Relaxed surfaces of Ga8AsSb7 (F-43m)

Miller indices refer to the conventional cell with roughly a = 12.1 Å. A slab's termination, or an adsorbate's site, needn't be the most stable one. Unless it was free, the lattice is the bulk crystal's, which may come from another functional.

A (110) slab (3 As, 24 Ga and 21 Sb atoms), relaxed in r2SCAN+rVV10 with the first 16 atoms held:
48
Lattice="8.5568 0 0 0 12.1011 0 0 0 25.056" pbc="T T F"
Sb 4.278 0 11.418
Ga 2.135 1.516 11.418
Ga 6.422 1.516 11.418
Sb 0 6.052 11.418
As 4.278 6.051 11.418
Ga 2.219 7.507 11.418
Ga 6.337 7.507 11.418
Sb 0 12.1 11.418
Ga 4.278 4.595 13.477
Sb 2.14 3.025 13.559
Sb 6.417 3.025 13.559
Ga 0 4.535 13.553
Sb 2.138 9.076 13.557
Sb 6.419 9.076 13.557
Ga 0 10.645 13.638
Ga 4.278 10.585 13.562
Sb 0 5.831 6.8
Sb 4.278 11.903 6.835
Sb 4.278 5.804 6.883
As 0 11.963 7.115
Ga 2.135 7.13 7.566
Ga 6.421 7.13 7.566
Ga 2.083 1.047 7.659
Ga 6.474 1.047 7.659
Ga 0 4.616 9.186
Ga 0 10.637 9.207
Ga 4.278 10.649 9.186
Sb 2.148 3.091 9.3
Sb 6.409 3.091 9.3
Ga 4.278 4.676 9.311
Sb 2.152 9.09 9.281
Sb 6.405 9.09 9.281
As 0 0.065 15.612
Sb 4.278 0.045 15.674
Sb 0 6.091 15.7
Sb 4.278 6.08 15.686
Ga 2.053 1.505 15.752
Ga 6.504 1.505 15.752
Ga 2.141 7.642 15.799
Ga 6.415 7.642 15.799
Ga 0 10.338 17.227
Ga 4.278 4.016 17.317
Ga 0 4.089 17.371
Ga 4.278 10.18 17.367
Sb 2.115 2.75 18.116
Sb 6.441 2.75 18.116
Sb 2.079 8.991 18.107
Sb 6.478 8.991 18.107

A (310) slab (6 As, 48 Ga and 42 Sb atoms), relaxed in r2SCAN+rVV10:
96
Lattice="12.1011 0 0 0 19.1335 0 0 0 25.761" pbc="T T F"
Sb 8.46 3.399 7.121
Sb 8.644 13.094 7.126
Sb 6.509 14.982 7.733
Sb 6.393 5.324 7.778
Sb 0.151 5.575 7.832
Ga 11.335 7.978 7.959
As 0.058 15.238 8.069
Ga 11.294 17.465 8.127
Ga 0.943 0.038 8.624
Ga 0.971 9.656 8.57
Ga 7.996 11.039 8.574
Ga 7.751 1.442 8.653
Sb 3.26 18.029 8.701
Sb 3.216 8.4 8.762
Ga 10.392 4.029 8.904
Sb 9.011 8.633 9.005
Ga 10.485 13.687 9.023
Sb 8.911 18.223 9.014
Ga 5.012 13.62 9.348
Ga 5.012 3.906 9.459
Ga 1.539 16.248 9.818
Sb 11.905 2.015 9.933
Ga 7.464 6.596 9.899
Ga 1.43 6.732 9.904
Sb 11.954 11.579 9.964
Ga 7.468 16.166 9.953
As 5.956 1.807 10.247
Sb 5.977 11.375 10.183
Sb 2.97 4.754 10.886
Ga 4.361 9.391 10.897
Sb 3.038 14.339 10.911
Ga 4.401 19.028 10.869
Ga 10.472 0.039 11.001
Sb 9.064 4.836 11.025
Ga 10.566 9.535 11.04
Sb 9.038 14.402 11.11
As 12.078 7.657 11.821
Sb 0.005 17.234 11.825
Ga 1.402 2.865 11.872
Sb 6.039 7.602 11.888
Ga 1.455 12.442 11.874
Sb 6.004 17.168 11.907
Ga 7.496 2.87 11.959
Ga 7.457 12.511 12.114
Sb 2.946 0.954 12.795
Ga 4.545 5.651 12.818
Ga 10.652 5.88 12.848
Sb 2.962 10.509 12.808
Ga 4.602 15.167 12.913
Ga 10.596 15.396 12.943
Sb 8.997 0.959 12.966
Sb 9.012 10.538 12.953
Ga 1.407 8.535 13.647
Ga 1.445 18.177 13.802
Sb 6.055 3.813 13.936
Sb 12.055 3.879 13.854
Ga 7.505 8.605 13.887
As 6.027 13.39 13.94
Sb 12.089 13.445 13.873
Ga 7.452 18.182 13.889
Sb 2.987 6.645 14.651
Ga 4.515 11.512 14.72
Sb 3.014 16.21 14.736
Ga 4.421 1.875 14.76
Ga 10.452 2.019 14.892
Sb 9.088 6.708 14.85
Ga 10.411 11.656 14.864
Sb 9.021 16.293 14.875
As 12.007 0.106 15.514
Sb 12.028 9.672 15.578
Ga 1.417 4.88 15.808
Sb 5.903 9.468 15.797
Sb 5.854 19.032 15.828
Ga 7.589 4.799 15.943
Ga 7.481 14.315 15.857
Ga 1.413 14.451 15.862
Ga 11.062 17.141 16.302
Ga 11.062 7.427 16.413
Sb 2.86 2.824 16.747
Ga 4.434 7.36 16.738
Sb 2.961 12.413 16.756
Ga 4.341 17.018 16.857
Sb 9.267 12.646 16.999
Ga 1.7 0.471 17.108
Ga 6.994 1.875 17.137
Sb 9.311 3.018 17.06
Ga 1.946 10.008 17.187
Ga 7.021 11.391 17.191
Ga 5.243 3.582 17.634
As 6.109 5.809 17.692
Ga 5.284 13.069 17.802
Sb 6.201 15.471 17.929
Sb 0.459 6.065 18.028
Sb 0.342 15.723 17.983
Sb 2.594 7.952 18.635
Sb 2.409 17.647 18.64

A (311) slab (3 As, 24 Ga and 21 Sb atoms), relaxed in r2SCAN+rVV10 with the first 16 atoms held:
48
Lattice="8.5568 0 0 -4.2784 14.1898 0 0 0 23.8626" pbc="T T F"
Sb 0 2.58 10.789
Sb 4.278 2.579 10.79
Sb -2.138 9.674 10.789
Sb 2.138 9.674 10.789
Ga 0 14.141 11.16
Ga 4.278 14.185 11.246
Ga 2.219 7.071 11.296
Ga 6.337 7.071 11.296
As 4.278 6.45 12.613
Sb 0 6.451 12.612
Sb -2.138 13.546 12.614
Sb 2.138 13.546 12.614
Ga 0 3.873 13.074
Ga 4.278 3.967 13.052
Ga -2.143 10.966 13.067
Ga 2.143 10.966 13.067
Sb 2.831 1.938 6.916
Sb 5.741 1.966 6.937
Sb 0.658 9.204 6.912
Sb 3.584 9.202 6.897
Ga 4.146 6.925 7.988
Ga 0.107 6.942 8.065
Ga -1.91 13.867 8.092
Ga 1.937 13.891 8.103
Sb 6.389 5.856 8.874
Sb 4.289 12.9 8.889
Sb 2.146 5.626 9.013
As 0.016 12.724 9.067
Ga 2.173 2.972 9.317
Ga 6.375 3.125 9.303
Ga 0.037 10.206 9.34
Ga 4.241 10.217 9.32
Sb 2.162 3.241 14.437
Sb 6.398 3.155 14.424
Sb 4.258 10.201 14.416
Sb 0.006 10.305 14.441
Ga 4.282 7.517 14.89
Ga 6.5 0.5 15.031
Ga 2.112 0.646 15.021
Ga -0.038 7.711 15.023
Ga -3.436 12.14 15.98
Ga -1.275 4.969 16.105
Ga 1.213 5.013 16.142
Ga -0.939 12.132 16.1
As 0.028 0.164 16.315
Sb 6.342 7.32 16.528
Sb 2.179 7.363 16.494
Sb 4.321 0.268 16.565

A (331) slab (4 As, 32 Ga and 28 Sb atoms), relaxed in r2SCAN+rVV10 with the first 32 atoms held:
64
Lattice="8.5568 0 0 4.2784 18.649 0 0 0 24.3453" pbc="T T F"
Ga 8.557 4.906 9.922
Ga 6.422 14.235 9.916
Ga 10.692 14.235 9.916
Ga 4.278 4.981 9.982
Sb 2.14 3.435 10.263
Sb 6.417 3.435 10.263
Sb 4.278 12.76 10.264
Sb 8.557 12.758 10.264
Ga 4.278 17.704 11.214
Ga 2.219 8.288 11.318
Ga 6.337 8.288 11.318
Ga 8.557 17.664 11.301
As 4.278 6.871 11.652
Sb 8.557 6.872 11.652
Sb 6.417 16.195 11.653
Sb 10.697 16.195 11.653
Ga 2.135 2.457 12.692
Ga 6.422 2.457 12.692
Ga 4.278 11.776 12.698
Ga 8.557 11.852 12.758
Sb 4.278 0.982 13.04
Sb 8.557 0.98 13.04
Sb 6.419 10.306 13.039
Sb 10.695 10.306 13.039
Ga 4.278 5.926 13.99
Ga 8.557 5.885 14.078
Ga 6.498 15.159 14.094
Ga 10.616 15.159 14.094
Sb 2.14 4.417 14.429
Sb 6.417 4.417 14.429
Sb 4.278 13.743 14.428
As 8.557 13.741 14.428
Sb 8.557 5.403 7.237
Sb 4.278 5.415 7.291
Sb 6.351 14.875 7.269
Sb 10.763 14.875 7.269
Ga 2.132 6.839 7.554
Ga 6.425 6.839 7.554
Ga 8.557 16.177 7.598
Ga 4.278 16.387 7.714
Sb 2.158 9.184 8.715
Sb 6.399 9.184 8.715
Sb 8.557 18.543 8.689
Ga 4.278 10.669 8.77
As 4.278 18.588 8.805
Ga 2.06 1.258 8.886
Ga 6.497 1.258 8.886
Ga 8.557 10.6 8.875
Ga 2.129 9.137 15.498
Ga 6.428 9.137 15.498
Ga 4.278 18.385 15.483
Ga 8.557 18.417 15.494
Sb 4.278 7.65 15.964
Sb 8.557 7.641 16.022
Sb 6.438 16.932 16.03
Sb 10.675 16.932 16.03
Ga 8.557 12.187 16.324
Ga 2.073 2.644 16.406
Ga 6.484 2.644 16.406
Ga 4.278 12.069 16.445
As 8.557 1.624 17.148
Sb 4.278 1.651 17.434
Sb 6.467 11.066 17.396
Sb 10.647 11.066 17.396

A (111) slab (2 As, 16 Ga and 14 Sb atoms), relaxed in r2SCAN+rVV10 with the first 12 atoms held:
32
Lattice="8.5568 0 0 -4.2784 7.4104 0 0 0 28.1568" pbc="T T F"
As 0 0 11.508
Sb 4.278 0.001 11.508
Sb 2.14 3.705 11.508
Sb 6.417 3.705 11.508
Ga 0 0 14.03
Ga -2.135 3.708 14.127
Ga 2.135 3.708 14.127
Ga 0 7.405 14.127
Sb 0 2.469 15.002
Sb 4.278 2.47 15.002
Sb -2.14 6.176 15.002
Sb 2.14 6.176 15.002
Sb 2.434 1.4 7.947
Sb 6.123 1.4 7.947
Ga 0 2.273 7.876
Sb 0 4.937 7.946
Ga -2.307 6.268 7.873
Ga 2.307 6.268 7.873
Sb 4.278 4.596 7.959
Ga 2.052 1.185 10.625
Ga 6.505 1.185 10.625
Ga 0 4.94 10.634
Ga 4.278 5.042 10.634
Ga 4.278 2.583 17.627
Ga -2.241 6.062 17.622
Ga 2.241 6.062 17.622
Ga 0 2.607 17.83
As 0 5.101 18.327
Sb 2.203 1.179 18.51
Sb 6.354 1.179 18.51
Sb 4.278 4.901 18.882
Ga 0 7.25 19.791

A (511) slab (5 As, 40 Ga and 35 Sb atoms), relaxed in r2SCAN+rVV10 with the first 28 atoms held:
80
Lattice="8.5568 0 0 -4.2784 22.2311 0 0 0 25.9243" pbc="T T F"
As 0 8.234 10.87
Sb 4.278 8.234 10.869
Sb -2.14 19.348 10.87
Sb 2.14 19.348 10.87
Ga 4.278 5.767 11.747
Ga 0 5.856 11.711
Ga -2.059 16.864 11.798
Ga 2.059 16.864 11.798
Sb 2.138 1.236 12.035
Sb 6.419 1.236 12.035
Sb 0 12.35 12.036
Sb 4.278 12.351 12.034
Ga 0 9.819 12.831
Ga 4.278 9.876 12.909
Ga -2.135 20.997 12.905
Ga 2.135 20.997 12.905
Sb 2.138 5.351 13.198
Sb 6.419 5.351 13.198
As 0 16.467 13.199
Sb 4.278 16.468 13.197
Ga 0 14.09 14.039
Ga 2.219 2.866 14.127
Ga 6.337 2.866 14.127
Ga 4.278 14.001 14.076
Sb 2.138 9.47 14.363
Sb 6.419 9.47 14.363
Sb 0 20.584 14.365
Sb 4.278 20.584 14.363
Sb 1.452 7.176 7.205
Sb 7.098 7.196 7.209
Sb 0.697 18.273 7.159
Sb 3.623 18.288 7.178
Sb 3.999 0.029 8.281
Sb -1.475 11.092 8.358
Sb 1.466 11.07 8.354
Ga 2.227 22.219 8.36
Ga 2.024 5.104 8.596
Ga 6.536 5.124 8.604
Ga 0.14 16.221 8.632
As -4.026 22.164 8.56
Ga 4.173 16.257 8.703
Ga 0.032 19.755 9.344
Ga 1.961 8.666 9.441
Ga 4.248 19.766 9.368
Ga 6.593 8.688 9.45
Sb 4.282 4.162 9.603
Sb -2.108 15.258 9.649
Sb -0.001 3.965 9.768
Sb 2.14 15.056 9.822
Ga 0.01 1.415 10.544
Ga 4.27 1.559 10.482
Ga 2.105 12.451 10.504
Ga -2.097 12.585 10.454
Ga 0.087 18.056 15.111
Ga 4.258 18.142 15.234
Ga 2.197 6.998 15.253
Ga 6.457 6.985 15.256
As 4.304 2.35 15.505
Sb -0.017 2.473 15.637
Sb -2.152 13.786 15.619
Sb 2.128 13.805 15.621
Ga 2.184 11.238 16.387
Ga 6.382 11.227 16.373
Ga 4.214 22.149 16.487
Ga 0.068 22.199 16.451
Sb -2.083 17.451 16.621
Sb 0.062 6.247 16.732
Sb 4.331 6.329 16.795
Sb 2.13 18.162 16.858
Ga 2.921 3.752 17.126
Ga 3.519 15.68 17.22
Ga 4.232 8.778 17.459
Ga 0.043 8.628 17.647
Ga -2.04 19.82 17.611
As 4.279 11.038 17.839
Sb 2.136 21.068 17.846
Sb 2.158 0.035 18.111
Sb 0 11.086 18.071
Ga 0.437 3.694 18.216
Ga -2.622 15.07 18.173
